Relaxed crystal structures

InPb2Bi (P4/mmm), relaxed in r2SCAN+rVV10:
{"group": "P4/mmm", "cell": {"a": 4.936, "c": 4.9}, "sites": [["In", "1a", 0, 0, 0], ["Bi", "1c", 0.5, 0.5, 0], ["Pb", "2e", 0, 0.5, 0.5]]}

InPb2Bi (P-6m2), relaxed in r2SCAN+rVV10:
{"group": "P-6m2", "cell": {"a": 3.429, "c": 11.56}, "sites": [["In", "1a", 0, 0, 0], ["Bi", "1b", 0, 0, 0.5], ["Pb", "2h", "1/3", "2/3", 0.2428]]}

InSnBi (P63/mmc), relaxed in r2SCAN+rVV10:
{"group": "P6_3/mmc", "cell": {"a": 5.507, "c": 6.556}, "sites": [["In", "2a", 0, 0, 0], ["Sn", "2d", "1/3", "2/3", 0.75], ["Bi", "2c", "1/3", "2/3", 0.25]]}

InPb2Bi (I4/mmm), relaxed in r2SCAN:
{"group": "I4/mmm", "cell": {"a": 5.02, "c": 9.721}, "sites": [["In", "2a", 0, 0, 0], ["Bi", "2b", 0, 0, 0.5], ["Pb", "4d", 0, 0.5, 0.25]]}

InPb3Bi (Cm), relaxed in r2SCAN+rVV10:
{"group": "Cm", "cell": {"a": 11.318, "b": 4.997, "c": 8.022, "beta": 138.62}, "sites": [["In", "2a", 0, 0, 0], ["Bi", "2a", 0.3968, 0, 0.1966], ["Pb", "2a", 0.7853, 0, 0.3956], ["Pb", "2a", 0.2036, 0, 0.6045], ["Pb", "2a", 0.6003, 0, 0.8085]]}

InPb4Bi (Amm2), relaxed in r2SCAN:
{"group": "Amm2", "cell": {"a": 5.815, "b": 10.42, "c": 6.051}, "sites": [["In", "2a", 0, 0, 0], ["Pb", "4d", 0, 0.3343, 0.0008], ["Bi", "2b", 0.5, 0, 0.3005], ["Pb", "4e", 0.5, 0.333, 0.3128]]}

InPbBi (P63mc), relaxed in r2SCAN+rVV10:
{"group": "P6_3mc", "cell": {"a": 5.707, "c": 6.378}, "sites": [["In", "2b", "1/3", "2/3", 0], ["Pb", "2a", 0, 0, 0.0974], ["Bi", "2b", "1/3", "2/3", 0.5092]]}

InSnBi (P63/mmc), relaxed in r2SCAN+rVV10:
{"group": "P6_3/mmc", "cell": {"a": 5.651, "c": 6.21}, "sites": [["In", "2c", "1/3", "2/3", 0.25], ["Sn", "2b", 0, 0, 0.25], ["Bi", "2d", "1/3", "2/3", 0.75]]}

InPbBi (I41md), relaxed in r2SCAN+rVV10:
{"group": "I4_1md", "cell": {"a": 6.051, "c": 9.854}, "sites": [["In", "4a", 0, 0, 0], ["Pb", "4a", 0, 0, 0.3292], ["Bi", "4a", 0, 0, 0.6786]]}

In2PbSnBi2 (P-6m2), relaxed in r2SCAN:
{"group": "P-6m2", "cell": {"a": 5.738, "c": 6.305}, "sites": [["Sn", "1a", 0, 0, 0], ["Pb", "1b", 0, 0, 0.5], ["In", "1c", "1/3", "2/3", 0], ["Bi", "1d", "1/3", "2/3", 0.5], ["Bi", "1e", "2/3", "1/3", 0], ["In", "1f", "2/3", "1/3", 0.5]]}
